Relaxed structures from a DFT study of V(NEtMe)4 adsorbed on bare Cu(111)

They can include metastable forms and reference structures, such as a clean host or a free molecule. Learned potentials proposed many of the starting structures, and made any amorphous part.

A slab (C12Cu108H32N4V, net moment 0.4 μB), relaxed in r2SCAN+rVV10 with the first 54 atoms held:
157
Lattice="13.0813 0 0 -6.5407 11.3288 0 0 0 30" pbc="T T F"
Cu 2.907 0 5
Cu 7.267 0 5
Cu 11.628 0 5
Cu 0.727 1.259 5
Cu 5.087 1.259 5
Cu 9.448 1.259 5
Cu -1.454 2.518 5
Cu 2.907 2.518 5
Cu 7.267 2.518 5
Cu 0.727 3.776 5
Cu 5.087 3.776 5
Cu 9.448 3.776 5
Cu -1.454 5.035 5
Cu 2.907 5.035 5
Cu 7.267 5.035 5
Cu -3.634 6.294 5
Cu 0.727 6.294 5
Cu 5.087 6.294 5
Cu -1.454 7.553 5
Cu 2.907 7.553 5
Cu 7.267 7.553 5
Cu -3.634 8.811 5
Cu 0.727 8.811 5
Cu 5.087 8.811 5
Cu -5.814 10.07 5
Cu -1.454 10.07 5
Cu 2.907 10.07 5
Cu 1.454 0 7.056
Cu 5.814 0 7.056
Cu 10.174 0 7.056
Cu -0.727 1.259 7.056
Cu 3.634 1.259 7.056
Cu 7.994 1.259 7.056
Cu 1.454 2.518 7.056
Cu 5.814 2.518 7.056
Cu 10.174 2.518 7.056
Cu -0.727 3.776 7.056
Cu 3.634 3.776 7.056
Cu 7.994 3.776 7.056
Cu -2.907 5.035 7.056
Cu 1.454 5.035 7.056
Cu 5.814 5.035 7.056
Cu -0.727 6.294 7.056
Cu 3.634 6.294 7.056
Cu 7.994 6.294 7.056
Cu -2.907 7.553 7.056
Cu 1.454 7.553 7.056
Cu 5.814 7.553 7.056
Cu -5.087 8.811 7.056
Cu -0.727 8.811 7.056
Cu 3.634 8.811 7.056
Cu -2.907 10.07 7.056
Cu 1.454 10.07 7.056
Cu 5.814 10.07 7.056
Cu 2.171 1.247 9.098
Cu 6.536 1.248 9.094
Cu 10.894 1.246 9.104
Cu -0.009 2.506 9.1
Cu 4.352 2.507 9.098
Cu 8.716 2.504 9.102
Cu 2.171 3.765 9.102
Cu 6.535 3.763 9.101
Cu 10.893 3.763 9.104
Cu -0.009 5.024 9.101
Cu 4.352 5.023 9.102
Cu 8.713 5.02 9.103
Cu -2.189 6.278 9.101
Cu 2.172 6.282 9.102
Cu 6.531 6.277 9.101
Cu -0.008 7.538 9.1
Cu 4.353 7.538 9.104
Cu 8.712 7.536 9.099
Cu -2.187 8.796 9.097
Cu 2.175 8.798 9.101
Cu 6.532 8.796 9.1
Cu -4.371 10.054 9.094
Cu -0.007 10.057 9.098
Cu 4.355 10.056 9.102
Cu -2.188 11.317 9.094
Cu 2.177 11.315 9.099
Cu 6.53 11.315 9.097
Cu 0.709 1.238 11.134
Cu 5.083 1.238 11.126
Cu 9.437 1.24 11.147
Cu 2.897 2.498 11.134
Cu 7.258 2.499 11.143
Cu 11.616 2.498 11.147
Cu 0.712 3.758 11.141
Cu 5.079 3.76 11.139
Cu 9.436 3.757 11.146
Cu -1.466 5.016 11.147
Cu 2.896 5.018 11.144
Cu 7.257 5.016 11.147
Cu 0.715 6.273 11.146
Cu 5.076 6.274 11.147
Cu 9.435 6.274 11.145
Cu -1.466 7.531 11.14
Cu 2.896 7.534 11.147
Cu 7.255 7.531 11.136
Cu -3.644 8.787 11.128
Cu 0.716 8.789 11.131
Cu 5.076 8.791 11.146
Cu -1.473 10.053 11.132
Cu 2.897 10.051 11.142
Cu 7.252 10.052 11.134
Cu -3.644 11.304 11.123
Cu 0.72 11.315 11.127
Cu 5.075 11.308 11.148
H 3.078 2.03 13.204
H 0.262 9.217 13.503
H 5.53 2.032 13.73
H -3.912 9.209 13.744
H -1.579 7.771 13.848
H -5.437 10.064 13.821
H 7.375 7.586 13.945
H 0.059 10.911 13.869
C 2.882 1.949 14.303
C 0.032 9.916 14.326
H 1.968 1.36 14.398
H 1.805 3.795 14.367
C -4.745 9.444 14.418
H 3.529 4.003 14.626
C 5.273 1.831 14.784
C 2.68 3.354 14.849
C 7.63 8.163 14.839
N -1.316 9.631 14.796
N 3.97 1.208 14.893
C -1.591 8.204 14.861
H 2.085 10 14.966
H 6.049 1.177 15.198
H 5.318 2.776 15.336
H -2.572 8.01 15.296
H 6.702 8.368 15.374
C 1.103 9.803 15.403
H 8.269 7.544 15.473
H -0.841 7.675 15.461
N -4.232 10.247 15.523
V -2.5 10.827 15.561
H 1.125 8.804 15.843
H 2.515 3.34 15.93
H -6.085 11.141 15.94
H 0.925 10.525 16.204
C -5.243 10.677 16.471
H -5.638 9.837 17.053
H 1.718 0.078 17.162
N -2.038 11.014 17.353
H 4.331 1.746 17.48
H 6.792 1.249 17.588
H -2.126 8.932 17.594
C 4.707 0.921 18.088
C -1.762 9.816 18.121
H -0.69 9.67 18.304
C 6.159 1.19 18.476
H 4.092 0.893 19.002
H 6.235 2.139 19.01
H 6.557 0.41 19.126
H -2.269 9.856 19.096

A slab (C12Cu108H32N4V, net moment 1 μB), relaxed in r2SCAN+rVV10 with the first 54 atoms held:
157
Lattice="13.0813 0 0 -6.5407 11.3288 0 0 0 30" pbc="T T F"
Cu 2.907 0 5
Cu 7.267 0 5
Cu 11.628 0 5
Cu 0.727 1.259 5
Cu 5.087 1.259 5
Cu 9.448 1.259 5
Cu -1.454 2.518 5
Cu 2.907 2.518 5
Cu 7.267 2.518 5
Cu 0.727 3.776 5
Cu 5.087 3.776 5
Cu 9.448 3.776 5
Cu -1.454 5.035 5
Cu 2.907 5.035 5
Cu 7.267 5.035 5
Cu -3.634 6.294 5
Cu 0.727 6.294 5
Cu 5.087 6.294 5
Cu -1.454 7.553 5
Cu 2.907 7.553 5
Cu 7.267 7.553 5
Cu -3.634 8.811 5
Cu 0.727 8.811 5
Cu 5.087 8.811 5
Cu -5.814 10.07 5
Cu -1.454 10.07 5
Cu 2.907 10.07 5
Cu 1.454 0 7.056
Cu 5.814 0 7.056
Cu 10.174 0 7.056
Cu -0.727 1.259 7.056
Cu 3.634 1.259 7.056
Cu 7.994 1.259 7.056
Cu 1.454 2.518 7.056
Cu 5.814 2.518 7.056
Cu 10.174 2.518 7.056
Cu -0.727 3.776 7.056
Cu 3.634 3.776 7.056
Cu 7.994 3.776 7.056
Cu -2.907 5.035 7.056
Cu 1.454 5.035 7.056
Cu 5.814 5.035 7.056
Cu -0.727 6.294 7.056
Cu 3.634 6.294 7.056
Cu 7.994 6.294 7.056
Cu -2.907 7.553 7.056
Cu 1.454 7.553 7.056
Cu 5.814 7.553 7.056
Cu -5.087 8.811 7.056
Cu -0.727 8.811 7.056
Cu 3.634 8.811 7.056
Cu -2.907 10.07 7.056
Cu 1.454 10.07 7.056
Cu 5.814 10.07 7.056
Cu 2.172 1.243 9.096
Cu 6.532 1.244 9.097
Cu 10.892 1.247 9.092
Cu -0.004 2.503 9.091
Cu 4.354 2.505 9.098
Cu 8.716 2.499 9.089
Cu -2.171 3.786 9.148
Cu 2.168 3.765 9.091
Cu 6.537 3.761 9.093
Cu 4.358 5.022 9.092
Cu 8.713 5.021 9.09
Cu -2.174 6.258 9.143
Cu 2.166 6.283 9.095
Cu 6.536 6.283 9.095
Cu -0.003 7.539 9.099
Cu 4.356 7.539 9.096
Cu 8.716 7.543 9.091
Cu -2.189 8.798 9.091
Cu 2.175 8.8 9.096
Cu 6.534 8.799 9.097
Cu -4.371 10.06 9.096
Cu -0.011 10.059 9.096
Cu 4.353 10.057 9.097
Cu -2.189 11.316 9.097
Cu 2.169 11.311 9.092
Cu 6.53 11.312 9.097
Cu -0.034 5.028 9.155
Cu 0.717 1.226 11.134
Cu 5.078 1.237 11.141
Cu 9.434 1.227 11.122
Cu 2.901 2.487 11.118
Cu 7.249 2.491 11.136
Cu 11.634 2.469 11.111
Cu 0.71 3.747 11.117
Cu 9.412 3.747 11.097
Cu 5.082 3.756 11.131
Cu 2.907 5.026 11.099
Cu 7.248 5.014 11.134
Cu 5.083 6.274 11.133
Cu 9.417 6.282 11.103
Cu 2.906 7.541 11.127
Cu 7.251 7.538 11.137
Cu -1.456 7.556 11.11
Cu -3.644 8.798 11.129
Cu 0.723 8.806 11.126
Cu 5.08 8.795 11.135
Cu 7.257 10.049 11.143
Cu -1.466 10.058 11.137
Cu 2.899 10.054 11.139
Cu -3.644 11.305 11.141
Cu 0.716 11.311 11.141
Cu 5.076 11.301 11.144
Cu 0.733 6.285 11.159
Cu -1.437 5.031 11.491
H 2.278 2.973 13.147
H 9.815 3.529 13.145
H 9.381 5.885 13.413
H 11.36 2.87 13.646
H 2.512 4.667 13.579
N -1.8 4.964 13.633
H 0.973 8.621 13.579
H 3.583 6.771 13.671
H -2.373 7.009 13.691
H -0.623 7.961 13.836
C 10.635 3.655 13.885
C 2.291 3.683 14.008
C -2.758 6.028 13.973
H 0.457 1.715 14.239
H 3.164 8.403 14.189
C 0.364 8.043 14.295
H 4.369 3.363 14.411
N 0.937 6.739 14.546
C 3.356 7.388 14.545
N 0.97 3.726 14.594
V -0.12 5.215 14.742
C 3.419 3.255 14.94
H -3.023 6.037 15.036
C 0.516 2.432 15.073
H 3.328 2.21 15.237
H 4.246 7.418 15.178
H 0.282 8.639 15.217
H 9.718 2.368 15.325
C 10.008 3.418 15.256
C 2.173 6.819 15.319
H 9.105 4.015 15.393
H -0.473 2.514 15.525
H 2.422 5.817 15.676
H 1.191 2.012 15.828
H 3.452 3.872 15.841
H 10.699 3.65 16.068
H 1.99 7.435 16.214
H -1.544 7.076 16.264
N -0.512 5.264 16.566
C -1.295 6.379 17.068
H 0.929 3.893 17.172
H -2.243 6.058 17.519
C 0.203 4.567 17.626
H -0.736 6.942 17.828
H -1.251 3.005 18.022
H 0.776 5.3 18.216
C -0.706 3.779 18.565
H -1.434 4.425 19.059
H -0.112 3.294 19.342

A slab (C12Cu108H32N4V, net moment 1 μB), relaxed in r2SCAN+rVV10 with the first 54 atoms held:
157
Lattice="13.0813 0 0 -6.5407 11.3288 0 0 0 30" pbc="T T F"
Cu 2.907 0 5
Cu 7.267 0 5
Cu 11.628 0 5
Cu 0.727 1.259 5
Cu 5.087 1.259 5
Cu 9.448 1.259 5
Cu -1.454 2.518 5
Cu 2.907 2.518 5
Cu 7.267 2.518 5
Cu 0.727 3.776 5
Cu 5.087 3.776 5
Cu 9.448 3.776 5
Cu -1.454 5.035 5
Cu 2.907 5.035 5
Cu 7.267 5.035 5
Cu -3.634 6.294 5
Cu 0.727 6.294 5
Cu 5.087 6.294 5
Cu -1.454 7.553 5
Cu 2.907 7.553 5
Cu 7.267 7.553 5
Cu -3.634 8.811 5
Cu 0.727 8.811 5
Cu 5.087 8.811 5
Cu -5.814 10.07 5
Cu -1.454 10.07 5
Cu 2.907 10.07 5
Cu 1.454 0 7.056
Cu 5.814 0 7.056
Cu 10.174 0 7.056
Cu -0.727 1.259 7.056
Cu 3.634 1.259 7.056
Cu 7.994 1.259 7.056
Cu 1.454 2.518 7.056
Cu 5.814 2.518 7.056
Cu 10.174 2.518 7.056
Cu -0.727 3.776 7.056
Cu 3.634 3.776 7.056
Cu 7.994 3.776 7.056
Cu -2.907 5.035 7.056
Cu 1.454 5.035 7.056
Cu 5.814 5.035 7.056
Cu -0.727 6.294 7.056
Cu 3.634 6.294 7.056
Cu 7.994 6.294 7.056
Cu -2.907 7.553 7.056
Cu 1.454 7.553 7.056
Cu 5.814 7.553 7.056
Cu -5.087 8.811 7.056
Cu -0.727 8.811 7.056
Cu 3.634 8.811 7.056
Cu -2.907 10.07 7.056
Cu 1.454 10.07 7.056
Cu 5.814 10.07 7.056
Cu 2.172 1.244 9.094
Cu 6.535 1.242 9.098
Cu 10.891 1.245 9.093
Cu -0.007 2.505 9.097
Cu 4.36 2.504 9.091
Cu 8.716 2.499 9.092
Cu -2.175 3.786 9.146
Cu 2.169 3.767 9.092
Cu 6.536 3.76 9.096
Cu -0.038 5.025 9.145
Cu 4.357 5.021 9.098
Cu 8.712 5.02 9.089
Cu -2.175 6.26 9.14
Cu 2.173 6.279 9.093
Cu 6.533 6.282 9.096
Cu -0.004 7.541 9.091
Cu 4.354 7.538 9.098
Cu 8.714 7.542 9.09
Cu -2.19 8.799 9.091
Cu 2.174 8.798 9.097
Cu 6.531 8.797 9.098
Cu -4.372 10.059 9.095
Cu -0.009 10.058 9.097
Cu 4.351 10.054 9.099
Cu -2.186 11.315 9.096
Cu 2.172 11.311 9.098
Cu 6.529 11.313 9.098
Cu 0.716 1.227 11.119
Cu 5.077 1.236 11.14
Cu 9.434 1.231 11.135
Cu 2.913 2.498 11.106
Cu 7.249 2.49 11.138
Cu 11.615 2.476 11.118
Cu 9.409 3.745 11.107
Cu 0.723 3.763 11.119
Cu 5.081 3.755 11.136
Cu 2.902 5.016 11.128
Cu 7.245 5.016 11.131
Cu 0.73 6.286 11.121
Cu 5.077 6.276 11.14
Cu 9.417 6.28 11.1
Cu 2.905 7.538 11.133
Cu 7.251 7.534 11.139
Cu -1.455 7.558 11.104
Cu -3.647 8.796 11.127
Cu 0.721 8.8 11.132
Cu 5.076 8.791 11.144
Cu 2.896 10.049 11.145
Cu 7.256 10.044 11.139
Cu -1.464 10.056 11.143
Cu -3.639 11.303 11.133
Cu 0.716 11.307 11.143
Cu 5.07 11.3 11.14
Cu -1.46 5.002 11.466
H 0.663 1.524 13.154
H -1.245 7.112 13.29
H 9.255 4.741 13.539
H 1.697 2.892 13.58
H 10.272 3.299 13.6
N -1.715 5.085 13.578
H -3.732 7.089 13.623
H 3.587 3.972 13.816
H 2.541 6.888 13.784
H 0.833 7.241 13.854
C 1.066 2.111 14.016
C 10.168 4.318 13.977
C -1.711 6.48 14.063
H 2.755 0.812 14.236
H 11.644 1.213 14.309
H 4.18 5.545 14.339
C 1.649 6.791 14.42
C -3.037 7.093 14.47
N -0.039 2.74 14.698
C 3.761 4.601 14.693
N 1.38 5.402 14.734
C 1.917 1.156 14.848
H -2.879 8.136 14.752
V -0.292 4.575 14.884
H -1.008 6.582 14.93
H 10.035 4.272 15.066
H 1.354 0.276 15.16
C 12.049 1.784 15.159
H 4.516 4.113 15.314
H -3.509 6.573 15.304
H 1.823 7.387 15.329
C 2.477 4.803 15.492
H 2.32 1.648 15.737
H 11.226 2.296 15.657
H -0.608 1.065 15.868
H 2.143 3.839 15.881
H 2.691 5.436 16.368
N -0.831 4.682 16.695
H -1.686 6.598 16.711
H 0.299 2.962 17.157
H 9.557 4.983 17.25
C -1.507 5.769 17.395
C -0.241 3.761 17.66
C -2.842 5.359 18.015
H -0.848 6.163 18.185
H -1.006 3.297 18.296
H 0.462 4.282 18.325
H -3.312 6.217 18.5
H 10.362 4.58 18.768

The free adsorbate (C12H32N4V, net moment 1 μB), relaxed in r2SCAN+rVV10:
49
C12H32N4V
V 0.283 0.175 -0.08
C -2.493 2.71 -1.689
C -1.539 1.539 -1.916
N -0.329 1.609 -1.114
C 0.573 2.667 -1.527
H -2.766 2.784 -0.635
H -2.046 3.658 -1.99
H -3.407 2.575 -2.272
H -1.28 1.488 -2.986
H -2.053 0.605 -1.673
H 1.512 2.596 -0.974
H 0.804 2.606 -2.601
H 0.156 3.664 -1.337
C 1.915 -0.52 3.273
C 2.391 0.03 1.929
N 1.419 0.86 1.237
C 1.136 2.108 1.919
H 2.671 -1.178 3.705
H 0.994 -1.092 3.141
H 1.72 0.277 3.991
H 3.314 0.611 2.083
H 2.649 -0.807 1.275
H 0.466 2.721 1.314
H 2.062 2.677 2.087
H 0.659 1.965 2.898
C -3.67 -0.531 0.675
C -2.335 0.01 1.182
N -1.181 -0.712 0.673
C -1.078 -2.063 1.186
H -3.698 -0.527 -0.417
H -3.844 -1.553 1.014
H -4.494 0.085 1.042
H -2.335 -0.012 2.284
H -2.236 1.059 0.889
H -0.101 -2.484 0.944
H -1.838 -2.73 0.757
H -1.198 -2.091 2.28
C 1.264 -3.475 -1.674
C 0.631 -2.101 -1.882
N 1.259 -1.048 -1.102
C 2.608 -0.737 -1.534
H 0.71 -4.236 -2.227
H 2.297 -3.5 -2.022
H 1.256 -3.745 -0.616
H -0.426 -2.146 -1.604
H 0.666 -1.849 -2.955
H 2.977 0.144 -1.005
H 3.308 -1.558 -1.331
H 2.65 -0.528 -2.614

A slab (C12Cu108H32N4V, net moment 0.4 μB), relaxed in rev-vdW-DF2 with the first 54 atoms held:
157
Lattice="13.2553 0 0 -6.6277 11.4794 0 0 0 30.399" pbc="T T F"
Cu 2.946 0 5.066
Cu 7.364 0 5.066
Cu 11.783 0 5.066
Cu 0.737 1.276 5.066
Cu 5.155 1.276 5.066
Cu 9.574 1.276 5.066
Cu -1.473 2.551 5.066
Cu 2.946 2.551 5.066
Cu 7.364 2.551 5.066
Cu 0.737 3.826 5.066
Cu 5.155 3.826 5.066
Cu 9.574 3.826 5.066
Cu -1.473 5.102 5.066
Cu 2.946 5.102 5.066
Cu 7.364 5.102 5.066
Cu -3.682 6.378 5.066
Cu 0.737 6.378 5.066
Cu 5.155 6.378 5.066
Cu -1.473 7.654 5.066
Cu 2.946 7.654 5.066
Cu 7.364 7.654 5.066
Cu -3.682 8.928 5.066
Cu 0.737 8.928 5.066
Cu 5.155 8.928 5.066
Cu -5.891 10.204 5.066
Cu -1.473 10.204 5.066
Cu 2.946 10.204 5.066
Cu 1.473 0 7.15
Cu 5.891 0 7.15
Cu 10.309 0 7.15
Cu -0.737 1.276 7.15
Cu 3.682 1.276 7.15
Cu 8.1 1.276 7.15
Cu 1.473 2.551 7.15
Cu 5.891 2.551 7.15
Cu 10.309 2.551 7.15
Cu -0.737 3.826 7.15
Cu 3.682 3.826 7.15
Cu 8.1 3.826 7.15
Cu -2.946 5.102 7.15
Cu 1.473 5.102 7.15
Cu 5.891 5.102 7.15
Cu -0.737 6.378 7.15
Cu 3.682 6.378 7.15
Cu 8.1 6.378 7.15
Cu -2.946 7.654 7.15
Cu 1.473 7.654 7.15
Cu 5.891 7.654 7.15
Cu -5.155 8.928 7.15
Cu -0.737 8.928 7.15
Cu 3.682 8.928 7.15
Cu -2.946 10.204 7.15
Cu 1.473 10.204 7.15
Cu 5.891 10.204 7.15
Cu 2.199 1.258 9.222
Cu 6.618 1.261 9.217
Cu 11.037 1.26 9.22
Cu -0.01 2.533 9.223
Cu 4.407 2.536 9.219
Cu 8.828 2.535 9.221
Cu 2.197 3.807 9.22
Cu 6.617 3.811 9.221
Cu 11.036 3.808 9.223
Cu -0.011 5.082 9.22
Cu 4.408 5.084 9.219
Cu 8.827 5.084 9.222
Cu -2.22 6.358 9.221
Cu 2.198 6.358 9.218
Cu 6.621 6.36 9.22
Cu -0.01 7.634 9.218
Cu 4.409 7.635 9.217
Cu 8.828 7.635 9.222
Cu -2.22 8.909 9.218
Cu 2.199 8.911 9.216
Cu 6.622 8.911 9.218
Cu -4.428 10.186 9.221
Cu -0.011 10.187 9.215
Cu 4.412 10.188 9.214
Cu -2.22 11.462 9.217
Cu 2.201 11.466 9.214
Cu 6.62 11.462 9.221
Cu 0.722 1.249 11.295
Cu 5.139 1.25 11.28
Cu 9.56 1.251 11.294
Cu 2.931 2.525 11.294
Cu 7.35 2.526 11.291
Cu 11.768 2.525 11.297
Cu 0.721 3.801 11.296
Cu 5.14 3.8 11.294
Cu 9.559 3.8 11.297
Cu -1.488 5.075 11.295
Cu 2.931 5.073 11.288
Cu 7.35 5.075 11.296
Cu 0.72 6.35 11.29
Cu 5.143 6.349 11.285
Cu 9.559 6.351 11.294
Cu -1.487 7.627 11.286
Cu 2.929 7.627 11.28
Cu 7.35 7.627 11.296
Cu -3.697 8.902 11.293
Cu 0.719 8.904 11.285
Cu 5.145 8.902 11.277
Cu -1.488 10.178 11.283
Cu 2.933 10.181 11.275
Cu 7.35 10.178 11.295
Cu -3.696 11.452 11.293
Cu 0.726 11.454 11.277
Cu 5.142 11.456 11.287
H 2.873 7.74 13.548
H 3.894 9.935 13.708
H 7.636 0.317 13.888
H 5.127 0.638 13.956
H -1.068 8.059 14.106
H 0.128 10.35 14.384
H 4.056 5.759 14.472
H 5.091 7.19 14.581
C 2.937 7.592 14.658
H -2.726 8.065 14.746
C 0.388 11.376 14.711
C 3.975 9.797 14.809
C 5.74 0.725 14.867
H 2.02 7.054 14.94
H 5.969 1.792 15.006
C 4.165 6.737 14.965
C -1.681 7.821 14.99
H 4.985 9.397 15.011
H -1.622 6.736 15.16
N 2.934 8.903 15.292
H 3.899 10.786 15.283
H 9.067 1.47 15.521
H 5.141 0.383 15.725
N 1.188 11.294 15.934
H 4.274 6.574 16.049
H -1.365 9.699 16.009
C -1.217 8.628 16.204
C 8.434 1.065 16.336
H 0.271 6.283 16.423
V 1.621 9.571 16.415
H 7.676 1.832 16.573
N 0.186 8.408 16.55
C 0.45 7.103 17.142
H -1.843 8.377 17.086
H 9.06 0.908 17.223
H 1.498 7.032 17.468
H 4.444 9.421 17.506
H -0.198 6.932 18.023
N 2.459 9.741 18.063
C 3.835 9.417 18.421
H 3.682 7.247 18.47
H 0.63 10.446 18.84
C 3.998 8.069 19.128
H 4.227 10.223 19.074
C 1.628 10.145 19.189
H 5.053 7.905 19.393
H 2.078 11.01 19.714
H 1.495 9.334 19.929
H 3.407 8.017 20.054

A slab (C12Cu108H32N4V, net moment 0.8 μB), relaxed in vdW-DF2 with the first 54 atoms held:
157
Lattice="13.7917 0 0 -6.8958 11.9439 0 0 0 31.629" pbc="T T F"
Cu 3.065 0 5.271
Cu 7.662 0 5.271
Cu 12.259 0 5.271
Cu 0.766 1.327 5.271
Cu 5.363 1.327 5.271
Cu 9.961 1.327 5.271
Cu -1.533 2.655 5.271
Cu 3.065 2.655 5.271
Cu 7.662 2.655 5.271
Cu 0.767 3.981 5.271
Cu 5.363 3.981 5.271
Cu 9.961 3.981 5.271
Cu -1.533 5.308 5.271
Cu 3.065 5.308 5.271
Cu 7.662 5.308 5.271
Cu -3.831 6.636 5.271
Cu 0.766 6.636 5.271
Cu 5.363 6.636 5.271
Cu -1.533 7.963 5.271
Cu 3.065 7.963 5.271
Cu 7.662 7.963 5.271
Cu -3.831 9.289 5.271
Cu 0.767 9.289 5.271
Cu 5.363 9.289 5.271
Cu -6.13 10.617 5.271
Cu -1.533 10.617 5.271
Cu 3.065 10.617 5.271
Cu 1.533 0 7.439
Cu 6.13 0 7.439
Cu 10.726 0 7.439
Cu -0.766 1.327 7.439
Cu 3.831 1.327 7.439
Cu 8.428 1.327 7.439
Cu 1.533 2.655 7.439
Cu 6.13 2.655 7.439
Cu 10.726 2.655 7.439
Cu -0.766 3.981 7.439
Cu 3.831 3.981 7.439
Cu 8.428 3.981 7.439
Cu -3.065 5.308 7.439
Cu 1.533 5.308 7.439
Cu 6.13 5.308 7.439
Cu -0.767 6.636 7.439
Cu 3.831 6.636 7.439
Cu 8.428 6.636 7.439
Cu -3.065 7.963 7.439
Cu 1.533 7.963 7.439
Cu 6.13 7.963 7.439
Cu -5.363 9.289 7.439
Cu -0.767 9.289 7.439
Cu 3.831 9.289 7.439
Cu -3.065 10.617 7.439
Cu 1.533 10.617 7.439
Cu 6.13 10.617 7.439
Cu 2.284 1.298 9.592
Cu 6.879 1.301 9.589
Cu 11.48 1.301 9.587
Cu -0.015 2.625 9.591
Cu 4.58 2.628 9.589
Cu 9.179 2.628 9.589
Cu 2.281 3.951 9.589
Cu 6.879 3.957 9.588
Cu 11.477 3.953 9.592
Cu -0.017 5.277 9.589
Cu 4.581 5.279 9.588
Cu 9.179 5.281 9.591
Cu -2.314 6.606 9.592
Cu 2.281 6.605 9.589
Cu 6.883 6.608 9.588
Cu -0.019 7.931 9.588
Cu 4.582 7.934 9.588
Cu 9.18 7.934 9.591
Cu -2.315 9.259 9.59
Cu 2.281 9.26 9.585
Cu 6.884 9.262 9.589
Cu -4.611 10.588 9.591
Cu -0.018 10.588 9.586
Cu 4.586 10.59 9.583
Cu -2.315 11.915 9.589
Cu 2.283 11.92 9.583
Cu 6.884 11.916 9.589
Cu 5.338 1.285 11.746
Cu 9.943 1.288 11.745
Cu 7.639 2.617 11.743
Cu 3.041 5.263 11.746
Cu 5.345 6.59 11.742
Cu 3.04 7.92 11.739
Cu 0.738 9.244 11.741
Cu 5.344 9.25 11.74
Cu -1.559 10.573 11.749
Cu 3.045 10.576 11.724
Cu 0.746 11.9 11.734
Cu 5.343 11.904 11.746
Cu 0.744 1.285 11.754
Cu 3.042 2.612 11.754
Cu 12.238 2.613 11.754
Cu 0.743 3.939 11.754
Cu 5.34 3.939 11.753
Cu 9.938 3.94 11.754
Cu -1.556 5.266 11.755
Cu 7.639 5.267 11.755
Cu 0.74 6.59 11.75
Cu 9.937 6.593 11.754
Cu -1.556 7.92 11.757
Cu 7.639 7.92 11.753
Cu -3.854 9.247 11.755
Cu 7.641 10.575 11.752
Cu -3.853 11.902 11.755
H 3.086 8.102 14.211
H 1.059 11.818 14.169
H 4.946 9.641 14.424
H 10.108 0.884 14.601
H 5.825 0.925 14.945
H 3.321 5.763 15.057
H 4.855 6.619 15.199
C 0.793 11.796 15.243
H 7.188 1.99 15.285
C 3.076 7.905 15.3
H 0.269 10.851 15.405
C 6.736 1.03 15.541
C 4.962 9.48 15.514
C 3.828 6.585 15.57
H 2.026 7.794 15.582
C 9.863 0.93 15.673
H 5.723 8.717 15.723
H 9.437 1.922 15.871
N 3.632 9.076 16.008
H 5.278 10.41 15.989
N 2.031 11.796 16.049
H 10.79 0.839 16.24
H -1.33 9.488 16.369
H 6.459 1.049 16.599
H 3.854 6.364 16.641
V 2.593 10.28 17.048
C -1.421 9.423 17.456
H -1.575 8.376 17.722
N 1.092 9.347 17.743
H -2.31 9.981 17.761
H 0.527 7.29 17.879
H -0.092 11.071 17.912
H 2.245 7.612 18.124
C -0.169 10.008 18.148
C 1.243 7.997 18.317
H 5.135 9.392 18.355
N 3.724 10.938 18.431
H 9.55 0.807 18.63
C 4.793 10.142 19.07
C 10.273 0.212 19.189
H -0.288 9.932 19.24
H 5.646 10.805 19.279
H 11.17 0.825 19.355
H 1.085 8.008 19.405
H 3.547 8.744 20.194
H 2.94 11.932 20.171
C 4.376 9.43 20.378
H 5.217 8.855 20.774
H 4.068 10.141 21.146

The free adsorbate (C12H32N4V, net moment 1 μB), relaxed in rev-vdW-DF2:
49
C12H32N4V
V -0.153 -0.106 -0.02
C 3.131 -1.825 -1.73
C 2.054 -0.738 -1.806
N 0.757 -1.154 -1.283
C 0.068 -2.107 -2.139
H 3.274 -2.16 -0.692
H 2.866 -2.702 -2.338
H 4.092 -1.44 -2.103
H 1.948 -0.407 -2.861
H 2.391 0.141 -1.233
H -0.948 -2.288 -1.761
H -0.013 -1.735 -3.181
H 0.587 -3.083 -2.178
C -4.005 -1.165 0.967
C -2.672 -0.551 1.408
N -1.509 -1.144 0.758
C -1.241 -2.51 1.18
H -4.844 -0.642 1.451
H -4.074 -2.227 1.239
H -4.129 -1.082 -0.122
H -2.679 0.527 1.182
H -2.579 -0.645 2.512
H -0.281 -2.852 0.768
H -2.019 -3.216 0.831
H -1.19 -2.594 2.285
C 3.506 0.293 1.749
C 2.123 -0.364 1.803
N 1.05 0.483 1.295
C 0.724 1.594 2.175
H 3.759 0.582 0.718
H 3.552 1.195 2.376
H 4.277 -0.404 2.111
H 1.905 -0.662 2.851
H 2.141 -1.291 1.208
H -0.191 2.094 1.83
H 1.526 2.356 2.204
H 0.556 1.252 3.217
C -0.867 3.885 -0.707
C -0.167 2.595 -1.147
N -0.928 1.385 -0.857
C -2.133 1.251 -1.66
H -0.223 4.755 -0.903
H -1.811 4.041 -1.249
H -1.092 3.858 0.369
H 0.807 2.52 -0.636
H 0.048 2.655 -2.236
H -2.565 0.249 -1.527
H -2.91 1.986 -1.377
H -1.921 1.393 -2.739

The free adsorbate (C12H32N4V, net moment 1 μB), relaxed in vdW-DF2:
49
C12H32N4V
V -0.157 -0.107 -0.02
C 3.18 -1.841 -1.716
C 2.087 -0.757 -1.839
N 0.774 -1.171 -1.303
C 0.077 -2.136 -2.173
H 3.325 -2.125 -0.671
H 2.921 -2.739 -2.28
H 4.13 -1.465 -2.105
H 1.983 -0.469 -2.898
H 2.412 0.136 -1.299
H -0.926 -2.327 -1.79
H -0.015 -1.756 -3.202
H 0.605 -3.097 -2.221
C -4.055 -1.164 0.955
C -2.708 -0.58 1.436
N -1.531 -1.172 0.766
C -1.262 -2.558 1.19
H -4.884 -0.658 1.457
H -4.134 -2.231 1.176
H -4.17 -1.029 -0.122
H -2.701 0.497 1.248
H -2.626 -0.717 2.526
H -0.319 -2.903 0.763
H -2.049 -3.248 0.859
H -1.191 -2.636 2.286
C 3.552 0.292 1.742
C 2.152 -0.354 1.841
N 1.067 0.499 1.316
C 0.737 1.624 2.209
H 3.791 0.534 0.704
H 3.613 1.211 2.328
H 4.313 -0.396 2.12
H 1.949 -0.611 2.893
H 2.154 -1.291 1.279
H -0.158 2.135 1.854
H 1.547 2.364 2.252
H 0.548 1.278 3.237
C -0.868 3.93 -0.696
C -0.187 2.629 -1.176
N -0.956 1.406 -0.868
C -2.18 1.276 -1.679
H -0.231 4.79 -0.914
H -1.826 4.09 -1.194
H -1.045 3.896 0.381
H 0.794 2.545 -0.701
H -0.012 2.696 -2.262
H -2.622 0.29 -1.532
H -2.935 2.023 -1.405
H -1.965 1.397 -2.751
